Relaxed point defects in ZrPbO4 (P21)

Each is one defect in a periodic cell, named by the atoms that it adds and removes. Nearby atoms may have rearranged, and its site needn't be the most stable one. Unless it was free, the lattice is the bulk crystal's, which may come from another functional.

One O vacancy (O47Pb12Zr12, charge +2), loosely relaxed in r2SCAN:
71
Lattice="5.9258 -5.1485 -5.4257 5.9258 5.1485 -5.4257 3.9188 0 11.4182" pbc="T T T"
Pb 10.098 -0.021 -7.749
O 8.558 -1.381 -6.98
O 8.999 1.179 -6.212
O 11.012 -1.059 -5.863
Zr 7.369 0.152 -5.469
Zr 9.767 -2.54 -5.258
Zr 12.604 0.181 -5.33
O 6.108 -3.643 -4.664
O 6.062 1.48 -4.648
O 11.312 1.517 -4.493
O 8.086 3.811 -4.344
O 8.477 -1.277 -4.204
O 8.488 1.318 -3.623
O 5.406 -1.415 -3.529
O 5.199 3.665 -3.455
Pb 7.01 -2.649 -2.847
Pb 6.906 2.586 -2.816
Pb 4.218 -0.067 -2.419
Pb 9.324 0.034 -2.172
Pb 14.717 -0.016 -2.028
O 5.934 -4.112 -1.768
O 11.202 0.937 -1.723
O 2.646 -1.364 -1.594
O 5.771 1.227 -1.63
O 7.815 -1.288 -1.386
O 7.878 3.821 -1.341
O 13.157 -1.308 -1.21
O 3.018 1.157 -0.925
O 8.315 -3.925 -0.712
O 8.28 1.217 -0.65
O 10.37 -1.169 -0.597
O 5.082 -1.023 -0.544
O 13.542 1.192 -0.487
Zr 1.382 0.129 -0.137
Zr 6.644 0.182 0.132
Zr 11.903 0.123 0.213
Zr 3.815 -2.379 0.309
Zr 9.092 -2.426 0.455
Zr 9.072 2.755 0.5
O 10.665 1.497 1.05
O 5.407 1.632 1.087
O 7.431 -1.396 1.192
O 7.369 3.758 1.302
O 12.667 -1.395 1.374
O 2.693 1.294 1.756
O 7.892 -3.895 1.924
O 7.944 1.162 1.939
O 4.607 -1.465 2.139
O 9.926 -1.428 2.214
O 13.166 1.254 2.17
O 9.808 3.592 2.356
Pb 6.313 -2.608 2.735
Pb 11.57 -2.622 2.915
Pb 6.501 2.399 2.877
Pb 11.567 2.516 2.92
Pb 3.513 -0.05 3.238
Pb 8.874 -0.087 3.449
O 5.2 1.117 3.876
O 10.463 -4.037 4.036
O 10.567 1.041 4.07
O 7.25 -1.341 4.206
O 7.641 1.239 4.86
O 4.444 -1.079 5.056
O 9.753 -1.12 5.247
O 9.686 4.056 5.222
Zr 6.013 0.153 5.696
Zr 8.434 -2.441 6.096
Zr 8.425 2.736 6.109
O 4.717 1.465 6.558
O 6.807 -1.375 6.852
O 7.217 1.228 7.541

One O vacancy (O47Pb12Zr12, charge +1, atomic moments summing to 0.8 μB), loosely relaxed in r2SCAN:
71
Lattice="5.9258 -5.1485 -5.4257 5.9258 5.1485 -5.4257 3.9188 0 11.4182" pbc="T T T"
Pb 10.117 -0.025 -7.77
O 8.578 -1.384 -7.017
O 9.008 1.181 -6.252
O 10.994 -1.048 -5.85
Zr 7.366 0.163 -5.49
Zr 9.739 -2.533 -5.269
Zr 12.603 0.185 -5.328
O 6.024 1.463 -4.653
O 6.101 -3.652 -4.646
O 11.303 1.506 -4.472
O 8.31 -1.355 -4.341
O 8.101 3.839 -4.348
O 8.46 1.322 -3.707
O 5.374 -1.431 -3.508
O 5.249 3.678 -3.465
Pb 7.016 -2.629 -2.84
Pb 6.936 2.551 -2.835
Pb 4.21 -0.066 -2.409
Pb 9.473 -0.044 -2.274
Pb 14.715 -0.014 -2.032
O 5.934 -4.096 -1.759
O 2.639 -1.366 -1.59
O 11.242 1.079 -1.581
O 5.764 1.23 -1.642
O 7.824 -1.321 -1.355
O 7.867 3.817 -1.355
O 13.143 -1.303 -1.224
O 3.01 1.149 -0.922
O 8.331 -3.942 -0.693
O 8.313 1.196 -0.7
O 5.084 -1.026 -0.543
O 10.417 -1.155 -0.432
O 13.622 1.171 -0.448
Zr 1.364 0.129 -0.135
Zr 6.68 0.179 0.089
Zr 11.926 0.157 0.249
Zr 3.806 -2.39 0.309
Zr 9.093 -2.406 0.461
Zr 9.077 2.727 0.474
O 10.653 1.493 1.11
O 5.411 1.627 1.054
O 7.427 -1.372 1.223
O 7.379 3.755 1.276
O 12.694 -1.383 1.404
O 2.712 1.316 1.774
O 7.876 -3.897 1.928
O 7.939 1.182 1.932
O 4.589 -1.476 2.141
O 13.156 1.262 2.168
O 9.877 -1.481 2.282
O 9.807 3.612 2.337
Pb 6.311 -2.586 2.743
Pb 6.464 2.422 2.84
Pb 11.569 -2.626 2.911
Pb 11.554 2.529 2.928
Pb 3.504 -0.052 3.236
Pb 8.849 -0.076 3.452
O 5.211 1.1 3.859
O 10.482 -4.062 4.025
O 10.548 1.05 4.061
O 7.244 -1.333 4.229
O 7.633 1.243 4.869
O 4.441 -1.085 5.05
O 9.742 -1.113 5.245
O 9.691 4.036 5.212
Zr 6.007 0.153 5.692
Zr 8.439 -2.428 6.109
Zr 8.422 2.732 6.112
O 4.718 1.462 6.558
O 6.794 -1.371 6.857
O 7.214 1.226 7.546

One Zr vacancy (O48Pb12Zr11, charge -4), loosely relaxed in r2SCAN:
71
Lattice="5.9258 -5.1485 -5.4257 5.9258 5.1485 -5.4257 3.9188 0 11.4182" pbc="T T T"
Pb 10.182 -0.044 -7.674
O 8.452 -1.317 -7.049
O 10.973 -1.316 -6.192
O 8.837 1.122 -6.213
Zr 7.241 0.077 -5.473
Zr 9.754 -2.434 -5.176
O 6.038 -3.731 -4.598
O 6.019 1.48 -4.617
O 8.146 3.659 -4.518
O 8.086 -1.462 -4.419
O 11.26 1.49 -4.339
O 5.477 -1.312 -3.64
O 8.489 1.175 -3.625
O 5.39 3.83 -3.586
O 10.392 -1.596 -3.248
Pb 6.998 2.592 -2.874
Pb 6.986 -2.687 -2.737
Pb 4.277 -0.072 -2.406
Pb 9.478 -0.009 -2.184
Pb 14.651 -0.112 -2.069
O 5.926 1.148 -1.753
O 5.29 -3.432 -1.693
O 2.672 -1.348 -1.671
O 11.246 0.99 -1.537
O 7.797 -1.18 -1.429
O 8.086 3.672 -1.438
O 8.44 -3.703 -0.992
O 3.052 1.153 -0.878
O 8.385 1.206 -0.582
O 5.111 -0.982 -0.549
O 10.347 -1.134 -0.419
O 13.563 1.084 -0.378
Zr 1.425 0.1 -0.104
Zr 6.705 0.206 0.079
Zr 3.99 -2.54 0.203
Zr 11.868 0.102 0.36
Zr 9.044 -2.467 0.455
Zr 9.04 2.849 0.506
O 5.399 1.502 0.96
O 10.634 1.548 1.117
O 7.468 -1.328 1.219
O 12.722 -1.456 1.431
O 7.614 3.871 1.554
O 2.509 1.117 1.712
O 7.877 1.264 1.978
O 4.61 -1.429 2.108
O 8.195 -3.571 2.202
O 10.067 -1.24 2.168
O 13.07 1.136 2.197
O 10.093 3.825 2.255
Pb 6.285 -2.674 2.677
Pb 6.289 2.606 2.723
Pb 11.503 -2.641 2.958
Pb 11.562 2.471 2.97
Pb 3.57 -0.007 3.248
Pb 8.751 -0.092 3.375
O 5.398 1.018 3.825
O 10.425 -4.053 4.097
O 10.368 1.131 4.101
O 7.203 -1.401 4.185
O 7.216 3.746 4.315
O 7.708 1.106 5.026
O 9.687 -1.195 5.12
O 4.477 -1.059 5.055
O 9.72 4.004 5.147
Zr 6.033 0.116 5.732
Zr 8.459 -2.503 6.078
Zr 8.432 2.725 6.077
O 4.747 1.506 6.517
O 6.87 -1.439 6.824
O 7.183 1.213 7.609

One Zr vacancy (O48Pb12Zr11, charge -3, atomic moments summing to 0.9 μB), loosely relaxed in r2SCAN:
71
Lattice="5.9258 -5.1485 -5.4257 5.9258 5.1485 -5.4257 3.9188 0 11.4182" pbc="T T T"
Pb 10.182 -0.047 -7.659
O 8.445 -1.308 -7.032
O 10.96 -1.297 -6.163
O 8.827 1.153 -6.249
Zr 7.262 0.087 -5.485
Zr 9.739 -2.433 -5.159
O 6.042 -3.737 -4.553
O 6.023 1.471 -4.614
O 11.276 1.44 -4.501
O 8.118 3.689 -4.511
O 8.076 -1.44 -4.383
O 8.544 1.207 -3.652
O 5.366 3.799 -3.558
O 5.411 -1.418 -3.538
O 10.394 -1.604 -3.24
Pb 7.001 2.586 -2.876
Pb 7.01 -2.713 -2.705
Pb 4.267 -0.042 -2.414
Pb 9.449 -0.027 -2.191
Pb 14.653 -0.122 -2.073
O 5.946 1.134 -1.763
O 11.27 0.967 -1.657
O 2.698 -1.37 -1.647
O 5.387 -3.501 -1.515
O 7.789 -1.185 -1.408
O 8.081 3.684 -1.446
O 8.456 -3.7 -1.003
O 3.04 1.169 -0.885
O 8.39 1.216 -0.604
O 5.08 -0.942 -0.531
O 10.343 -1.108 -0.422
O 13.563 1.105 -0.389
Zr 1.408 0.134 -0.11
Zr 3.891 -2.455 0.144
Zr 6.711 0.217 0.078
Zr 11.888 0.101 0.319
Zr 9.046 -2.458 0.452
Zr 9.05 2.841 0.498
O 5.399 1.506 0.948
O 10.67 1.552 1.083
O 7.427 -1.35 1.21
O 12.71 -1.426 1.434
O 7.628 3.858 1.556
O 2.535 1.108 1.711
O 7.885 1.251 1.961
O 4.58 -1.583 2.097
O 8.157 -3.608 2.156
O 10.012 -1.275 2.198
O 13.12 1.168 2.225
O 10.115 3.842 2.243
Pb 6.334 -2.643 2.693
Pb 6.294 2.595 2.719
Pb 11.5 -2.622 2.961
Pb 11.57 2.473 2.958
Pb 3.582 -0.033 3.233
Pb 8.751 -0.072 3.401
O 5.411 0.969 3.782
O 10.407 -4.032 4.099
O 10.373 1.142 4.089
O 7.219 -1.385 4.2
O 7.217 3.745 4.314
O 4.48 -1.064 5.036
O 7.692 1.129 5.029
O 9.681 -1.165 5.177
O 9.72 4.013 5.157
Zr 6.029 0.115 5.734
Zr 8.463 -2.499 6.111
Zr 8.426 2.738 6.088
O 4.744 1.52 6.502
O 6.874 -1.419 6.831
O 7.171 1.228 7.611

One Pb vacancy (O48Pb11Zr12, charge -4), loosely relaxed in r2SCAN:
71
Lattice="5.9258 -5.1485 -5.4257 5.9258 5.1485 -5.4257 3.9188 0 11.4182" pbc="T T T"
Pb 10.197 -0.054 -7.876
O 8.555 -1.272 -7.056
O 9.059 1.227 -6.435
O 11.043 -1.051 -5.996
Zr 7.405 0.217 -5.559
Zr 12.63 0.188 -5.389
Zr 9.802 -2.349 -5.027
O 6.081 -3.626 -4.651
O 6 1.442 -4.701
O 11.406 1.592 -4.602
O 8.019 -1.406 -4.467
O 8.132 3.894 -4.368
O 8.493 1.315 -3.983
O 5.214 -1.531 -3.416
O 5.334 3.564 -3.436
O 10.454 -1.582 -3.268
Pb 7.12 2.415 -2.86
Pb 7.045 -2.481 -2.802
Pb 4.173 -0.024 -2.342
Pb 14.74 -0.013 -1.989
O 6.026 -4.116 -1.85
O 5.944 1.005 -1.834
O 2.578 -1.322 -1.584
O 11.248 1.069 -1.568
O 7.885 3.843 -1.439
O 7.736 -1.473 -1.11
O 3.096 1.24 -0.822
O 8.183 1.328 -0.651
O 8.43 -4.013 -0.632
O 5.027 -1.043 -0.551
O 10.475 -1.255 -0.261
Zr 1.439 0.23 -0.09
Zr 6.72 0.131 0.032
Zr 11.828 0.149 0.105
Zr 3.782 -2.435 0.289
Zr 9.042 -2.35 0.47
Zr 9.063 2.708 0.462
O 5.399 1.415 0.9
O 10.63 1.463 1.145
O 7.441 3.807 1.195
O 7.454 -1.252 1.434
O 12.769 -1.326 1.442
O 2.628 1.302 1.802
O 7.886 -3.889 1.956
O 7.909 1.35 2.039
O 13.168 1.285 2.141
O 4.537 -1.551 2.153
O 9.878 3.694 2.321
O 9.808 -1.52 2.386
Pb 6.228 2.601 2.724
Pb 6.262 -2.64 2.774
Pb 11.576 -2.563 2.897
Pb 11.565 2.513 2.923
Pb 3.539 -0.03 3.209
Pb 8.717 -0.047 3.446
O 5.341 0.962 3.791
O 10.562 -4.058 4.021
O 10.469 1.097 4.039
O 7.269 3.788 4.203
O 7.215 -1.373 4.285
O 7.771 -3.994 4.99
O 4.445 -1.119 5.032
O 7.642 1.182 5.006
O 9.684 -1.06 5.259
O 9.727 4.082 5.261
Zr 5.971 0.151 5.699
Zr 8.428 -2.412 6.117
Zr 8.449 2.74 6.11
O 4.713 1.469 6.563
O 6.756 -1.366 6.863
O 7.199 1.249 7.597

One Pb vacancy (O48Pb11Zr12, charge -3, atomic moments summing to 0.9 μB), loosely relaxed in r2SCAN:
71
Lattice="5.9258 -5.1485 -5.4257 5.9258 5.1485 -5.4257 3.9188 0 11.4182" pbc="T T T"
Pb 10.187 -0.038 -7.859
O 8.57 -1.306 -7.034
O 9.058 1.224 -6.407
O 11.015 -1.038 -5.96
Zr 7.401 0.235 -5.539
Zr 12.625 0.183 -5.371
Zr 9.712 -2.376 -5.155
O 5.982 1.435 -4.69
O 6.086 -3.632 -4.647
O 11.392 1.589 -4.602
O 8.069 -1.368 -4.416
O 8.128 3.915 -4.35
O 8.477 1.343 -3.964
O 5.233 -1.533 -3.412
O 5.314 3.579 -3.431
O 10.539 -1.708 -3.277
Pb 7.04 -2.495 -2.79
Pb 7.093 2.432 -2.844
Pb 4.174 -0.038 -2.36
Pb 14.747 0.01 -2.007
O 6.026 -4.128 -1.838
O 5.899 1.057 -1.783
O 2.587 -1.33 -1.586
O 11.272 1.005 -1.637
O 7.868 3.843 -1.413
O 7.73 -1.428 -1.122
O 3.073 1.223 -0.85
O 8.409 -3.995 -0.657
O 8.181 1.323 -0.641
O 5.011 -0.983 -0.51
O 13.687 1.146 -0.441
O 10.47 -1.279 -0.345
Zr 1.412 0.207 -0.101
Zr 6.724 0.133 0.042
Zr 11.806 0.134 0.079
Zr 3.776 -2.423 0.301
Zr 9.039 -2.344 0.451
Zr 9.065 2.715 0.461
O 5.374 1.559 0.957
O 10.643 1.48 1.105
O 7.431 3.796 1.238
O 7.431 -1.273 1.407
O 12.748 -1.335 1.429
O 2.643 1.334 1.793
O 7.893 -3.882 1.943
O 7.948 1.284 2.013
O 4.537 -1.542 2.166
O 13.175 1.289 2.155
O 9.843 -1.471 2.333
O 9.867 3.679 2.332
Pb 6.265 -2.637 2.77
Pb 6.386 2.511 2.817
Pb 11.574 -2.564 2.878
Pb 11.569 2.513 2.916
Pb 3.513 -0.033 3.204
Pb 8.76 -0.072 3.477
O 5.325 0.957 3.786
O 10.547 -4.033 4.02
O 10.488 1.095 4.045
O 7.288 3.796 4.219
O 7.232 -1.38 4.287
O 4.445 -1.112 5.03
O 7.626 1.207 4.965
O 9.705 -1.075 5.275
O 9.723 4.079 5.256
Zr 5.972 0.143 5.699
Zr 8.427 -2.43 6.118
Zr 8.441 2.748 6.115
O 4.711 1.468 6.548
O 6.764 -1.368 6.865
O 7.198 1.242 7.59

One interstitial O atom (O49Pb12Zr12, charge -2), loosely relaxed in r2SCAN:
73
Lattice="5.9258 -5.1485 -5.4257 5.9258 5.1485 -5.4257 3.9188 0 11.4182" pbc="T T T"
Pb 10.301 -0.106 -7.901
O 8.519 -1.266 -6.992
O 8.983 1.199 -6.325
O 11.079 -1.057 -6.018
Zr 7.381 0.21 -5.547
Zr 12.618 0.171 -5.311
Zr 9.729 -2.353 -5.136
O 6.157 -3.4 -4.768
O 6.08 1.56 -4.731
O 8.113 -1.304 -4.356
O 11.332 1.411 -4.349
O 8.52 1.316 -3.656
O 5.2 -1.412 -3.502
O 6.406 4.807 -3.423
O 10.532 -1.42 -3.315
O 4.639 2.99 -3.17
Pb 6.862 2.712 -2.953
Pb 6.901 -2.599 -2.84
Pb 4.232 0.074 -2.338
Pb 9.408 0.014 -2.221
Pb 14.758 -0.041 -1.974
O 6.086 1.026 -1.816
O 2.648 -1.3 -1.642
O 5.648 -3.705 -1.507
O 11.132 1.122 -1.542
O 7.908 -1.347 -1.407
O 7.951 3.744 -1.342
O 13.131 -1.303 -1.238
O 3.075 1.224 -0.811
O 8.29 -3.971 -0.687
O 5.151 -1.021 -0.587
O 8.394 1.146 -0.573
O 10.364 -1.075 -0.409
Zr 1.373 0.134 0.053
Zr 6.693 0.181 0.094
Zr 3.99 -2.482 0.198
Zr 11.923 0.183 0.242
Zr 9.108 -2.417 0.449
Zr 9.101 2.739 0.5
O 5.408 1.556 0.907
O 2.457 -1.373 0.959
O 7.465 -1.393 1.205
O 10.652 1.464 1.176
O 7.441 3.77 1.239
O 12.562 -1.417 1.34
O 2.669 1.352 1.807
O 7.893 -3.924 1.964
O 7.843 1.253 1.979
O 4.739 -1.435 2.093
O 13.198 1.192 2.105
O 9.824 -1.543 2.348
O 9.868 3.638 2.352
Pb 6.351 -2.621 2.791
Pb 6.262 2.55 2.758
Pb 11.651 2.521 2.936
Pb 11.589 -2.616 2.979
Pb 3.497 -0.098 3.164
Pb 8.825 -0.004 3.396
O 5.175 1.101 3.852
O 10.506 1.128 4.022
O 10.512 -4.076 4.103
O 7.243 -1.284 4.194
O 7.651 -3.903 4.899
O 7.609 1.217 4.929
O 4.44 -1.101 5.026
O 9.684 -0.985 5.211
O 9.614 4.091 5.368
Zr 5.964 0.156 5.686
Zr 8.432 -2.342 6.047
Zr 8.335 2.692 6.133
O 4.673 1.47 6.558
O 6.697 -1.469 6.731
O 7.028 1.065 7.512

One interstitial O atom (O49Pb12Zr12, charge -1, atomic moments summing to 0.9 μB), loosely relaxed in r2SCAN:
73
Lattice="5.9258 -5.1485 -5.4257 5.9258 5.1485 -5.4257 3.9188 0 11.4182" pbc="T T T"
Pb 10.21 -0.031 -7.818
O 8.535 -1.291 -7.003
O 8.971 1.202 -6.308
O 11.059 -1.049 -6.012
Zr 7.359 0.191 -5.542
Zr 12.614 0.176 -5.31
Zr 9.738 -2.369 -5.134
O 6.15 -3.433 -4.762
O 6.094 1.566 -4.724
O 8.31 3.743 -4.455
O 8.11 -1.333 -4.368
O 11.33 1.423 -4.361
O 8.551 1.272 -3.658
O 5.224 -1.405 -3.508
O 6.241 4.732 -3.467
O 10.521 -1.451 -3.305
O 4.766 3.12 -3.221
Pb 6.953 2.631 -2.935
Pb 6.914 -2.572 -2.845
Pb 4.219 0.041 -2.336
Pb 9.437 -0.005 -2.2
Pb 14.749 -0.029 -1.99
O 6.045 1.043 -1.803
O 2.642 -1.307 -1.627
O 5.681 -3.724 -1.531
O 11.151 1.112 -1.544
O 7.91 -1.341 -1.398
O 7.933 3.768 -1.372
O 13.146 -1.312 -1.233
O 3.077 1.212 -0.809
O 8.3 -3.971 -0.68
O 5.143 -1.029 -0.579
O 8.382 1.163 -0.6
O 10.372 -1.079 -0.398
Zr 1.378 0.134 -0.004
Zr 6.692 0.183 0.093
Zr 3.968 -2.47 0.223
Zr 11.931 0.184 0.25
Zr 9.101 -2.416 0.455
Zr 9.101 2.74 0.494
O 5.396 1.536 0.924
O 7.458 -1.386 1.21
O 10.657 1.477 1.166
O 7.437 3.772 1.228
O 12.6 -1.408 1.349
O 2.594 1.273 1.807
O 7.891 -3.912 1.959
O 7.85 1.252 1.969
O 4.704 -1.448 2.102
O 13.183 1.218 2.12
O 9.822 -1.53 2.337
O 9.853 3.642 2.341
Pb 6.344 -2.614 2.787
Pb 6.277 2.553 2.753
Pb 11.616 2.535 2.938
Pb 11.566 -2.605 2.962
Pb 3.528 -0.076 3.193
Pb 8.813 -0.011 3.397
O 5.193 1.112 3.862
O 10.502 1.114 4.023
O 10.529 -4.087 4.074
O 7.235 -1.293 4.206
O 7.661 -3.91 4.914
O 7.623 1.209 4.927
O 4.445 -1.093 5.03
O 9.687 -1.009 5.204
O 9.64 4.087 5.309
Zr 5.975 0.165 5.69
Zr 8.425 -2.348 6.061
Zr 8.356 2.706 6.086
O 4.691 1.472 6.571
O 6.72 -1.414 6.781
O 7.124 1.169 7.54

One interstitial Zr atom (O48Pb12Zr13, charge +4), loosely relaxed in r2SCAN:
73
Lattice="5.9258 -5.1485 -5.4257 5.9258 5.1485 -5.4257 3.9188 0 11.4182" pbc="T T T"
Pb 10.126 -0.063 -7.998
O 8.672 -1.505 -7.086
O 8.841 0.95 -6.355
O 11.073 -1.038 -6.224
Zr 7.138 0.078 -5.489
Zr 9.788 2.361 -5.394
Zr 9.712 -2.205 -5.309
Zr 12.451 0.104 -5.225
O 6.067 -3.616 -4.568
O 6.03 1.542 -4.629
O 8.141 -1.385 -4.385
O 11.276 1.491 -4.356
O 8.576 1.294 -3.733
O 5.645 4.01 -3.742
O 10.722 -1.269 -3.571
O 5.488 -1.235 -3.649
Pb 7.032 2.573 -2.901
Pb 6.913 -2.596 -2.783
Pb 4.207 -0.043 -2.481
Pb 9.558 -0.002 -2.287
Pb 14.655 -0.031 -2.099
O 5.871 1.161 -1.771
O 2.823 -1.49 -1.688
O 5.485 -3.682 -1.58
O 11.221 1.113 -1.559
O 7.909 -1.248 -1.427
O 7.789 3.83 -1.307
O 13.105 -1.314 -1.19
O 8.442 1.271 -0.785
O 8.064 -3.846 -0.556
O 3.026 1.066 -0.579
O 10.387 -1.111 -0.496
O 13.636 1.164 -0.459
O 5.068 -0.981 -0.401
Zr 1.088 0.056 -0.118
Zr 6.894 0.233 -0.055
Zr 11.942 0.154 0.25
Zr 9.067 -2.329 0.498
Zr 9.109 2.689 0.582
O 2.384 -1.327 0.826
O 5.388 1.515 0.853
Zr 3.991 0.05 1.014
O 7.403 -1.296 1.218
O 10.628 1.435 1.169
O 7.493 3.855 1.322
O 12.787 -1.317 1.491
O 7.82 1.281 1.868
O 7.877 -3.777 2.012
O 2.729 1.26 2.113
O 13.129 1.296 2.096
O 9.883 -1.398 2.234
O 4.529 -1.369 2.347
O 9.834 3.603 2.373
Pb 6.293 -2.529 2.8
Pb 6.28 2.593 2.777
Pb 11.477 -2.619 2.918
Pb 11.532 2.494 2.953
Pb 8.758 -0.011 3.364
Pb 3.454 0.026 3.825
O 5.29 1.07 3.842
O 10.513 -4.141 4.034
O 10.438 1.053 4.062
O 7.219 -1.28 4.246
O 7.685 1.224 4.921
O 9.676 3.926 5.045
O 9.713 -1.2 5.101
O 4.513 -1.105 5.227
Zr 6.102 0.203 5.76
Zr 8.401 -2.41 6.08
Zr 8.404 2.736 6.063
O 4.691 1.508 6.521
O 6.835 -1.33 6.882
O 7.193 1.294 7.57

One interstitial Pb atom (O48Pb13Zr12, charge +4), loosely relaxed in r2SCAN:
73
Lattice="5.9258 -5.1485 -5.4257 5.9258 5.1485 -5.4257 3.9188 0 11.4182" pbc="T T T"
Pb 10.276 -0.014 -7.888
O 8.627 -1.269 -7.044
O 9.159 1.242 -6.378
O 11.093 -1.11 -6.082
Zr 7.617 0.208 -5.668
Zr 12.633 0.146 -5.337
Zr 9.788 -2.355 -5.116
O 6.119 1.531 -4.746
O 6.039 -3.719 -4.526
O 8.111 -1.324 -4.394
O 11.323 1.442 -4.433
O 8.167 3.838 -4.279
O 8.528 1.264 -3.736
O 5.427 3.789 -3.703
O 10.597 -1.399 -3.377
O 5.181 -1.435 -3.254
Pb 7.01 -2.556 -2.826
Pb 6.983 2.564 -2.82
Pb 9.462 -0.022 -2.246
Pb 4.141 -0.007 -1.861
O 5.998 -4.037 -1.738
O 5.931 1.103 -1.729
O 2.571 -1.369 -1.466
O 11.118 1.062 -1.508
O 7.9 -1.286 -1.377
O 7.88 3.823 -1.37
O 2.863 1.289 -0.761
O 8.358 1.213 -0.699
O 8.388 -3.984 -0.648
O 10.403 -1.226 -0.532
O 13.454 0.874 -0.524
O 5.185 -1.095 -0.391
Zr 1.336 0.105 -0.006
Zr 6.775 0.193 0.144
Zr 3.871 -2.451 0.397
Zr 11.724 0.035 0.356
Zr 9.095 2.716 0.45
Zr 9.077 -2.416 0.456
O 5.391 1.495 0.953
O 10.623 1.52 1.196
O 7.537 -1.326 1.281
O 7.574 3.825 1.312
O 12.738 -1.469 1.399
O 2.663 1.344 1.813
O 7.881 -3.865 1.921
O 7.884 1.286 1.955
O 10.161 -1.193 2.102
O 13.165 1.213 2.082
O 4.609 -1.537 2.191
Pb 6.291 -2.665 2.784
Pb 6.242 2.506 2.761
Pb 11.652 2.543 2.915
Pb 11.517 -2.599 3.029
Pb 3.504 -0.038 3.166
Pb 8.809 5.056 3.225
Pb 8.834 -0.07 3.279
O 5.264 1.011 3.908
O 7.507 -1.556 4.109
O 10.484 1.141 4.055
O 7.386 3.607 4.138
O 10.11 -3.725 4.22
O 4.444 -1.207 4.891
O 9.768 4.108 5.031
O 7.631 1.057 5.147
O 9.793 -1.116 5.285
Zr 8.468 -2.86 5.829
Zr 5.681 0.059 5.771
Zr 8.431 2.926 5.93
O 6.938 -1.47 6.606
Pb 8.631 -0.035 6.681
O 4.686 1.523 6.692
O 4.351 -1.147 7.501
O 7.183 1.067 7.866

One interstitial Pb atom (O48Pb13Zr12, charge +2), loosely relaxed in r2SCAN:
73
Lattice="5.9258 -5.1485 -5.4257 5.9258 5.1485 -5.4257 3.9188 0 11.4182" pbc="T T T"
Pb 10.165 -0.073 -7.959
O 8.886 -1.625 -7.144
O 8.994 0.986 -6.15
O 11.188 -1.179 -5.978
Zr 7.022 0.074 -5.501
Zr 12.912 0.276 -5.462
O 5.935 1.454 -4.656
O 6.022 -3.605 -4.592
O 8.241 -1.487 -4.641
Pb 10.019 -0.144 -4.585
O 11.37 1.519 -4.554
O 8.172 3.798 -4.444
O 5.464 4.057 -3.891
O 5.639 -1.173 -3.708
O 8.708 1.118 -3.49
O 10.403 -1.445 -2.981
Pb 7.066 -2.589 -2.883
Pb 6.844 2.558 -2.67
Pb 4.135 -0.17 -2.567
Pb 14.636 -0.048 -2.092
O 5.949 -4.078 -1.783
O 2.789 -1.627 -1.694
Pb 9.366 0.088 -1.695
O 11.217 1.093 -1.555
O 5.246 1.254 -1.41
O 7.746 -1.235 -1.338
O 8.095 4.011 -1.153
O 13.111 -1.286 -1.148
O 2.733 0.864 -0.916
O 8.452 -3.731 -0.789
O 5.158 -1.229 -0.751
O 13.599 1.182 -0.479
O 8.069 1.289 -0.504
O 10.389 -1.039 -0.222
Zr 1.076 -0.015 -0.014
Zr 3.82 2.185 -0.007
Zr 6.465 0.072 0.13
Zr 3.763 -2.297 0.171
Zr 12.005 0.188 0.353
Zr 9.055 2.855 0.512
Zr 9.11 -2.371 0.602
O 5.364 1.439 1.124
O 10.616 1.518 1.107
O 7.412 3.921 1.344
O 7.479 -1.232 1.357
O 12.685 -1.38 1.464
O 2.657 1.227 1.738
O 7.862 -3.812 1.878
O 4.75 -1.328 1.912
O 13.101 1.266 2.129
O 7.975 1.478 2.084
O 9.968 3.844 2.18
O 9.88 -1.483 2.382
Pb 6.279 -2.552 2.788
Pb 6.291 2.589 2.818
Pb 11.451 2.501 2.904
Pb 11.506 -2.697 2.989
Pb 3.652 -0.014 3.183
Pb 8.725 -0.022 3.351
O 5.312 1.069 3.879
O 10.543 0.962 4.028
O 10.304 -4.054 4.1
O 7.241 -1.352 4.244
O 7.655 1.162 4.949
O 4.595 -1.18 4.957
O 9.726 3.821 4.968
O 9.702 -1.215 5.073
Zr 6.011 0.139 5.719
Zr 8.427 -2.436 6.051
Zr 8.375 2.735 6.07
O 4.692 1.474 6.576
O 6.904 -1.339 6.922
O 7.153 1.242 7.544
